Relaxed crystal structures

LaGaO3 (Pcca), relaxed in r2SCAN+rVV10:
{"group": "Pcca", "cell": {"a": 5.684, "b": 5.351, "c": 9.228}, "sites": [["La", "4d", 0.25, 0, 0.1282], ["Ga", "4e", 0.25, 0.5, 0.3519], ["O", "4c", 0, 0.3357, 0.25], ["O", "8f", 0.0996, 0.2229, 0.9177]]}

LaScO3 (Imma), relaxed in r2SCAN+rVV10:
{"group": "Imma", "cell": {"a": 5.691, "b": 8.088, "c": 5.731}, "sites": [["La", "4e", 0, 0.25, 0.4846], ["Sc", "4a", 0, 0, 0], ["O", "4e", 0, 0.25, 0.8941], ["O", "8g", 0.25, 0.0599, 0.25]]}
